Relaxed structures from a DFT study of CH3C(CH3)NH adsorbed on Si-terminated hexagonal MoSi2(10-11)

They can include metastable forms and reference structures, such as a clean host or a free molecule. Learned potentials proposed many of the starting structures, and made any amorphous part.

A slab (C3H7Mo18NSi42), relaxed in rev-vdW-DF2 with the first 27 atoms held:
71
Lattice="10.3614 0 0 -1.1248 10.3002 0 0 0 22.5" pbc="T T F"
Si 4.466 0.665 6
Si 9.451 2.389 6.018
Si 7.545 4.098 6
Si 2.169 5.822 6.018
Si 0.262 7.532 6
Si 5.248 9.255 6.018
Si 1.502 1.751 6.596
Si 4.58 5.184 6.596
Si 7.659 8.617 6.596
Si 7.383 1.099 7.139
Mo 5.476 2.832 7.148
Si 0.1 4.532 7.139
Mo 8.555 6.265 7.148
Si 3.179 7.965 7.139
Mo 1.273 9.699 7.148
Mo 9.818 0.487 7.717
Mo 2.536 3.92 7.717
Mo 5.614 7.354 7.717
Si 3.408 1.566 8.296
Mo 8.417 3.292 8.287
Si 6.487 4.999 8.296
Mo 1.134 6.726 8.287
Si -0.796 8.433 8.296
Mo 4.213 10.159 8.287
Si 0.491 2.657 8.839
Si 3.57 6.09 8.839
Si 6.649 9.524 8.839
Si 1.387 0.367 9.376
Si 6.364 2.105 9.425
Si 4.471 3.805 9.365
Si 9.435 5.546 9.433
Si 7.544 7.243 9.371
Si 2.149 8.969 9.423
Si 8.766 1.473 10.076
Si 1.492 4.903 10.056
Si 4.563 8.353 10.072
Mo 2.34 2.554 10.479
Mo 5.428 5.996 10.479
Mo 8.504 9.414 10.5
Si 4.279 0.843 10.581
Si 7.359 4.286 10.577
Si 0.062 7.661 10.667
Mo 2.526 7.069 11.133
Mo 6.704 0.213 11.178
Mo 9.785 3.624 11.16
Mo 5.25 3.068 11.605
Mo 8.295 6.467 11.625
Mo 1.064 9.928 11.616
Si 0.292 1.284 11.825
Si 3.368 4.723 11.828
Si 6.441 8.156 11.818
Si 7.662 2.459 12.226
Si 3.473 9.271 12.212
Si 0.441 5.729 12.318
Si 8.719 0.051 12.83
Si 3.24 1.737 12.829
Si 1.501 3.416 12.823
Si 6.249 5.153 12.829
Si 4.568 6.893 12.82
Si -0.876 8.949 12.931
N 9.146 7.27 13.598
C -0.082 6.393 14.09
H 8.384 7.296 14.289
H 1.398 7.99 14.34
H 8.953 4.67 14.367
C 9.681 5.271 14.933
C 0.961 7.152 14.901
H 1.778 6.468 15.18
H 0.112 4.601 15.299
H 9.172 5.701 15.816
H 0.516 7.549 15.831

A slab (C3H7Mo18NSi42), relaxed in rev-vdW-DF2 with the first 27 atoms held:
71
Lattice="10.3614 0 0 -1.1248 10.3002 0 0 0 22.5" pbc="T T F"
Si 4.466 0.665 6
Si 9.451 2.389 6.018
Si 7.545 4.098 6
Si 2.169 5.822 6.018
Si 0.262 7.532 6
Si 5.248 9.255 6.018
Si 1.502 1.751 6.596
Si 4.58 5.184 6.596
Si 7.659 8.617 6.596
Si 7.383 1.099 7.139
Mo 5.476 2.832 7.148
Si 0.1 4.532 7.139
Mo 8.555 6.265 7.148
Si 3.179 7.965 7.139
Mo 1.273 9.699 7.148
Mo 9.818 0.487 7.717
Mo 2.536 3.92 7.717
Mo 5.614 7.354 7.717
Si 3.408 1.566 8.296
Mo 8.417 3.292 8.287
Si 6.487 4.999 8.296
Mo 1.134 6.726 8.287
Si -0.796 8.433 8.296
Mo 4.213 10.159 8.287
Si 0.491 2.657 8.839
Si 3.57 6.09 8.839
Si 6.649 9.524 8.839
Si 1.39 0.375 9.38
Si 6.372 2.105 9.419
Si 4.47 3.801 9.37
Si 9.442 5.55 9.419
Si 7.542 7.24 9.371
Si 2.147 8.952 9.428
Si 8.768 1.47 10.059
Si 1.478 4.914 10.076
Si 4.559 8.34 10.087
Si 4.288 0.819 10.52
Mo 5.42 5.989 10.475
Mo 8.489 9.419 10.479
Mo 2.342 2.544 10.591
Si 7.352 4.277 10.572
Si 0.077 7.702 10.591
Mo 9.744 3.638 11.144
Mo 6.706 0.186 11.17
Mo 2.51 7.028 11.228
Mo 5.282 3.026 11.603
Mo 8.342 6.485 11.602
Mo 1.055 9.899 11.608
Si 0.252 1.228 11.801
Si 3.463 4.72 11.767
Si 6.475 8.142 11.831
Si 7.68 2.412 12.21
Si 3.439 9.342 12.247
Si 0.344 5.841 12.263
Si 1.308 3.509 12.715
Si 3.46 1.59 12.822
Si 6.329 5.145 12.814
Si 4.603 6.873 12.84
Si 9.367 8.593 12.82
Si 8.766 0.006 12.851
N 1.63 3.007 14.316
C 2.775 2.131 14.607
H 1.528 0.345 14.82
H 4.172 3.793 14.874
H 1.067 3.295 15.121
C 2.304 0.893 15.374
C 3.847 2.883 15.4
H 3.14 0.202 15.564
H 4.733 2.251 15.569
H 1.889 1.2 16.352
H 3.444 3.175 16.386

A slab (C3H7Mo18NSi42), relaxed in rev-vdW-DF2 with the first 27 atoms held:
71
Lattice="10.3614 0 0 -1.1248 10.3002 0 0 0 22.5" pbc="T T F"
Si 4.466 0.665 6
Si 9.451 2.389 6.018
Si 7.545 4.098 6
Si 2.169 5.822 6.018
Si 0.262 7.532 6
Si 5.248 9.255 6.018
Si 1.502 1.751 6.596
Si 4.58 5.184 6.596
Si 7.659 8.617 6.596
Si 7.383 1.099 7.139
Mo 5.476 2.832 7.148
Si 0.1 4.532 7.139
Mo 8.555 6.265 7.148
Si 3.179 7.965 7.139
Mo 1.273 9.699 7.148
Mo 9.818 0.487 7.717
Mo 2.536 3.92 7.717
Mo 5.614 7.354 7.717
Si 3.408 1.566 8.296
Mo 8.417 3.292 8.287
Si 6.487 4.999 8.296
Mo 1.134 6.726 8.287
Si -0.796 8.433 8.296
Mo 4.213 10.159 8.287
Si 0.491 2.657 8.839
Si 3.57 6.09 8.839
Si 6.649 9.524 8.839
Si 1.395 0.375 9.364
Si 6.355 2.113 9.429
Si 4.456 3.809 9.37
Si 9.44 5.53 9.426
Si 7.55 7.237 9.365
Si 2.159 8.967 9.423
Si 8.78 1.464 10.026
Si 1.496 4.917 10.089
Si 4.561 8.33 10.07
Mo 2.344 2.559 10.479
Mo 5.428 5.97 10.527
Mo 8.497 9.427 10.482
Si 4.279 0.842 10.575
Si 0.086 7.713 10.574
Si 7.331 4.258 10.662
Mo 6.709 0.185 11.149
Mo 9.785 3.638 11.167
Mo 2.506 7.069 11.184
Mo 5.218 2.97 11.619
Mo 8.354 6.531 11.602
Mo 1.051 9.925 11.601
Si 0.293 1.28 11.831
Si 6.455 8.159 11.793
Si 3.402 4.699 11.856
Si 7.697 2.34 12.242
Si 0.384 5.858 12.216
Si 3.47 9.309 12.226
Si 8.787 0.005 12.846
Si 3.158 1.711 12.828
Si 1.492 3.454 12.824
Si 4.513 6.939 12.837
Si 9.415 8.615 12.825
Si 6.474 5.615 12.99
N 6.517 2.886 13.515
H 6.199 2.098 14.096
C 6.562 4.147 14.303
H 8.747 4.216 14.411
H 4.415 4.101 14.718
C 7.875 4.253 15.082
C 5.371 4.181 15.256
H 7.92 5.196 15.648
H 7.951 3.415 15.798
H 5.365 5.115 15.835
H 5.44 3.339 15.97
